Relaxed structures: P63/mmc Ta4AlC3(0001) on Fd-3m LiZn(111)

7 cells of Ta4AlC3(0001) on 4 of LiZn(111), with [41-50] along [10-1]; the film is strained by +4.2% and +4.2% in the plane and −3.5% along its normal. The learned potential PET-MAD placed the film on the substrate, for up to three pairs of terminations. DFT then relaxed up to 6 Å on each side of the interface, with the rest of the substrate held and the rest of the film rigid, and the same atoms of each slab alone.

The interface (7 Al, 21 C, 32 Li, 28 Ta and 32 Zn atoms), relaxed in r2SCAN+rVV10:
120
Lattice="8.5933 0 0 -4.2967 7.442 0 0 0 38.4" pbc="T T F"
Li 0 0.005 7.103
Li 4.297 0.005 7.103
Li -2.148 3.726 7.103
Li 2.148 3.726 7.103
Zn 2.147 1.242 8.298
Zn 6.443 1.242 8.298
Zn -0.002 4.963 8.298
Zn 4.295 4.963 8.298
Zn -0.001 2.482 8.767
Zn 4.296 2.482 8.767
Zn -2.149 6.203 8.767
Zn 2.148 6.203 8.767
Li 0.002 0.002 9.772
Li 4.298 0.002 9.772
Li -2.147 3.722 9.772
Li 2.15 3.722 9.772
Li 2.15 1.242 10.782
Li 6.447 1.242 10.782
Li 0.002 4.963 10.782
Li 4.298 4.963 10.782
Zn 0 2.482 11.491
Zn 4.297 2.482 11.491
Zn -2.148 6.203 11.491
Zn 2.148 6.203 11.491
Zn 0 0 12.395
Zn 4.297 0 12.395
Zn -2.148 3.721 12.395
Zn 2.148 3.721 12.395
Li 2.148 1.24 13.272
Li 6.445 1.24 13.272
Li 0 4.961 13.272
Li 4.297 4.961 13.272
Li 0 2.481 14.149
Li 4.297 2.481 14.149
Li -2.148 6.202 14.149
Li 2.148 6.202 14.149
Zn 0 0 15.026
Zn 4.297 0 15.026
Zn -2.148 3.721 15.026
Zn 2.148 3.721 15.026
Zn 6.41 1.279 15.906
Zn -0.064 4.985 15.91
Zn 4.27 4.98 15.909
Zn 2.101 1.263 15.973
Li 2.116 6.215 16.844
Li -0.008 2.539 17.027
Li 4.27 2.455 17
Li -2.22 6.238 17.036
Li 8.501 0.053 17.511
Li 6.408 3.746 17.457
Li 2.184 3.758 17.498
Li -0.003 7.375 17.517
Zn 6.513 1.204 18.5
Zn 4.137 4.927 18.535
Zn 2.137 1.248 18.581
Zn 0.026 5.077 18.565
Zn 2.144 6.242 19.643
Li 4.574 0.635 19.785
Zn -0.112 1.876 19.766
Zn 3.814 2.859 19.766
Li 1.51 3.628 19.774
Li -2.14 3.745 19.784
Zn -1.548 6.48 19.781
Li -3.86 6.913 19.765
Ta 2.18 1.246 21.776
Ta 7.629 0.201 21.92
Ta 2.847 4.5 21.923
Ta 0.356 6.501 21.93
Ta 5.277 2.315 21.965
Ta -0.287 3.408 21.97
Ta -2.744 5.478 21.972
C 4.007 0.886 23.012
C 1.58 3.03 23.007
C -3.359 7.295 23.012
C 7.119 1.971 23.084
C 4.616 4.058 23.082
C -0.92 5.181 23.087
C 2.171 6.216 23.092
Ta 5.858 0.55 24.314
Ta 0.353 1.591 24.28
Ta 3.37 2.656 24.278
Ta -2.13 3.737 24.327
Ta 0.93 4.8 24.311
Ta 4.011 5.851 24.314
Ta -1.512 6.955 24.283
C 7.698 0.197 25.611
C 2.172 1.257 25.614
C 5.236 2.314 25.621
C -0.275 3.378 25.62
C 2.79 4.441 25.612
C -2.738 5.516 25.62
C 0.328 6.572 25.614
Ta 4.015 0.9 26.9
Ta 7.085 1.963 26.9
Ta 1.56 3.026 26.9
Ta 4.629 4.09 26.9
Ta -0.895 5.153 26.9
Ta 2.174 6.216 26.9
Ta -3.35 7.279 26.9
C 5.855 0.545 28.165
C 0.331 1.608 28.165
C 3.4 2.671 28.165
C -2.124 3.735 28.165
C 0.945 4.798 28.165
C 4.014 5.861 28.165
C -1.51 6.924 28.165
Ta 7.694 0.19 29.299
Ta 2.17 1.253 29.299
Ta 5.239 2.317 29.299
Ta -0.285 3.38 29.299
Ta 2.784 4.443 29.299
Ta -2.74 5.506 29.299
Ta 0.329 6.569 29.299
Al 4.019 0.908 31.426
Al 7.088 1.971 31.426
Al 1.564 3.034 31.426
Al 4.633 4.097 31.426
Al -0.891 5.16 31.426
Al 2.178 6.223 31.426
Al -3.346 7.287 31.426

The strained slab of P63/mmc Ta4AlC3(0001) alone (7 Al, 21 C and 28 Ta atoms), relaxed in r2SCAN+rVV10:
56
Lattice="8.5933 0 0 -4.2967 7.442 0 0 0 23.04" pbc="T T F"
Ta 7.736 0.164 6.759
Ta 2.211 1.227 6.759
Ta 5.28 2.29 6.759
Ta -0.244 3.353 6.759
Ta 2.825 4.417 6.759
Ta -2.699 5.48 6.759
Ta 0.37 6.543 6.759
C 4.047 0.877 7.859
C 7.116 1.94 7.859
C 1.591 3.004 7.859
C 4.661 4.067 7.859
C -0.864 5.13 7.859
C 2.205 6.193 7.859
C -3.319 7.256 7.859
Ta 5.885 0.518 9.134
Ta 0.361 1.581 9.134
Ta 3.429 2.645 9.134
Ta -2.095 3.708 9.134
Ta 0.974 4.771 9.134
Ta 4.043 5.834 9.134
Ta -1.481 6.897 9.134
C 7.73 0.176 10.442
C 2.206 1.239 10.441
C 5.275 2.302 10.441
C -0.25 3.365 10.442
C 2.819 4.428 10.442
C -2.705 5.492 10.442
C 0.364 6.555 10.442
Ta 4.045 0.893 11.715
Ta 7.114 1.956 11.715
Ta 1.59 3.019 11.715
Ta 4.659 4.082 11.715
Ta -0.865 5.145 11.715
Ta 2.204 6.208 11.715
Ta -3.321 7.271 11.715
C 5.885 0.538 12.98
C 0.361 1.601 12.98
C 3.43 2.664 12.98
C -2.094 3.727 12.98
C 0.975 4.79 12.98
C 4.044 5.854 12.98
C -1.481 6.917 12.98
Ta 7.724 0.183 14.113
Ta 2.2 1.246 14.113
Ta 5.269 2.309 14.113
Ta -0.255 3.372 14.113
Ta 2.814 4.436 14.113
Ta -2.711 5.499 14.113
Ta 0.358 6.562 14.113
Al 4.049 0.9 16.241
Al 7.118 1.964 16.241
Al 1.594 3.027 16.241
Al 4.663 4.09 16.241
Al -0.861 5.153 16.241
Al 2.208 6.216 16.241
Al -3.317 7.279 16.241

The interface (7 Al, 21 C, 32 Li, 28 Ta and 32 Zn atoms), relaxed in r2SCAN+rVV10:
120
Lattice="8.5933 0 0 -4.2967 7.442 0 0 0 38.4" pbc="T T F"
Li 0 0.005 7.257
Li 4.297 0.005 7.257
Li -2.148 3.726 7.257
Li 2.148 3.726 7.257
Zn 2.147 1.242 8.452
Zn 6.443 1.242 8.452
Zn -0.002 4.963 8.452
Zn 4.295 4.963 8.452
Zn -0.001 2.482 8.922
Zn 4.296 2.482 8.922
Zn -2.149 6.203 8.922
Zn 2.148 6.203 8.922
Li 0.002 0.002 9.927
Li 4.298 0.002 9.927
Li -2.147 3.722 9.927
Li 2.15 3.722 9.927
Li 2.15 1.242 10.937
Li 6.447 1.242 10.937
Li 0.002 4.963 10.937
Li 4.298 4.963 10.937
Zn 0 2.482 11.645
Zn 4.297 2.482 11.645
Zn -2.148 6.203 11.645
Zn 2.148 6.203 11.645
Zn 0 0 12.55
Zn 4.297 0 12.55
Zn -2.148 3.721 12.55
Zn 2.148 3.721 12.55
Li 2.148 1.24 13.427
Li 6.445 1.24 13.427
Li 0 4.961 13.427
Li 4.297 4.961 13.427
Li 0 2.481 14.304
Li 4.297 2.481 14.304
Li -2.148 6.202 14.304
Li 2.148 6.202 14.304
Zn 0 0 15.181
Zn 4.297 0 15.181
Zn -2.148 3.721 15.181
Zn 2.148 3.721 15.181
Zn -0.062 4.995 16.026
Zn 2.096 1.283 16.066
Zn 6.395 1.268 16.07
Zn 4.25 4.995 16.061
Li -0.046 2.44 16.923
Li 4.259 2.52 16.869
Li 2.167 6.235 16.906
Li -2.25 6.274 16.913
Li 8.56 0.011 17.791
Li -2.079 3.79 17.834
Li 2.054 3.779 17.841
Li -0.032 7.354 17.838
Zn 2.123 1.232 18.811
Zn 6.439 1.26 18.792
Zn 4.275 4.983 18.804
Zn 4.269 2.492 19.295
Zn -0.005 2.423 19.498
Zn -2.219 6.23 19.481
Zn 2.165 6.25 19.466
Zn -0.014 4.962 19.596
Li 8.556 0 20.291
Li 4.32 0.199 20.407
Li 2.277 3.613 20.411
Li 6.236 3.667 20.399
Al 6.587 1.083 21.649
Al 1.838 1.218 21.655
Al 4.391 5.215 21.661
Al 4.281 2.478 21.848
Al -1.422 5.788 21.844
Al -0.032 3.323 21.857
Al 1.436 5.823 21.85
Ta 4.936 0.675 23.907
Ta 2.436 2.808 23.916
Ta 5.538 3.908 23.906
Ta -0.586 1.738 23.987
Ta 0.007 4.957 24.045
Ta 3.088 6.035 23.989
Ta -2.473 7.075 23.987
C 3.079 1.06 25.105
C 6.143 2.107 25.102
C 3.704 4.235 25.101
C 4.307 7.422 25.142
C 0.622 3.167 25.164
C -1.845 5.31 25.162
C 1.254 6.372 25.167
Ta 6.766 0.352 26.381
Ta 1.244 1.422 26.385
Ta 4.316 2.483 26.352
Ta -1.225 3.546 26.39
Ta 1.87 4.594 26.388
Ta 4.934 5.67 26.387
Ta -0.589 6.754 26.386
C 4.924 0.695 27.676
C -0.6 1.758 27.676
C 2.469 2.821 27.676
C 5.538 3.884 27.676
C 0.014 4.947 27.676
C 3.083 6.011 27.676
C -2.441 7.074 27.676
Ta 3.083 1.051 28.955
Ta 6.152 2.114 28.955
Ta 0.627 3.178 28.955
Ta 3.696 4.241 28.955
Ta -1.828 5.304 28.955
Ta 1.241 6.367 28.955
Ta -4.283 7.43 28.955
C 6.762 0.342 30.208
C 1.238 1.405 30.208
C 4.307 2.469 30.208
C -1.217 3.532 30.208
C 1.852 4.595 30.208
C 4.921 5.658 30.208
C -0.604 6.721 30.208
Ta 4.921 0.696 31.328
Ta -0.604 1.759 31.328
Ta 2.465 2.822 31.328
Ta 5.534 3.885 31.328
Ta 0.01 4.949 31.328
Ta 3.079 6.012 31.328
Ta -2.445 7.075 31.328

The strained slab of P63/mmc Ta4AlC3(0001) alone (7 Al, 21 C and 28 Ta atoms), relaxed in r2SCAN+rVV10:
56
Lattice="8.5933 0 0 -4.2967 7.442 0 0 0 23.04" pbc="T T F"
Al 6.76 0.349 6.732
Al 1.24 1.416 6.731
Al 4.304 2.477 6.731
Al -1.216 3.543 6.731
Al 1.851 4.604 6.731
Al 4.921 5.665 6.731
Al -0.604 6.731 6.731
Ta 4.905 0.708 8.887
Ta -0.619 1.771 8.886
Ta 2.45 2.834 8.888
Ta 5.519 3.897 8.887
Ta -0.005 4.96 8.888
Ta 3.064 6.023 8.887
Ta -2.461 7.087 8.887
C 3.069 1.059 10.051
C 6.138 2.122 10.051
C 0.613 3.185 10.051
C 3.683 4.248 10.052
C -1.842 5.311 10.051
C 1.228 6.375 10.051
C 4.296 7.438 10.051
Ta 6.746 0.367 11.304
Ta 1.221 1.43 11.304
Ta 4.29 2.494 11.304
Ta -1.234 3.557 11.304
Ta 1.835 4.62 11.305
Ta 4.904 5.683 11.304
Ta -0.62 6.746 11.304
C 4.91 0.707 12.591
C -0.614 1.77 12.591
C 2.455 2.833 12.591
C 5.524 3.896 12.591
C 0 4.959 12.591
C 3.069 6.022 12.591
C -2.455 7.085 12.591
Ta 0 0 13.87
Ta 3.069 1.063 13.87
Ta 6.138 2.126 13.87
Ta 0.613 3.189 13.87
Ta 3.682 4.252 13.87
Ta -1.842 5.316 13.87
Ta 1.227 6.379 13.87
C 6.748 0.354 15.123
C 1.224 1.417 15.123
C 4.293 2.48 15.123
C -1.232 3.543 15.123
C 1.838 4.607 15.123
C 4.907 5.67 15.123
C -0.618 6.733 15.123
Ta 4.907 0.708 16.243
Ta -0.618 1.771 16.243
Ta 2.451 2.834 16.243
Ta 5.52 3.897 16.243
Ta -0.004 4.96 16.243
Ta 3.065 6.023 16.243
Ta -2.459 7.087 16.243
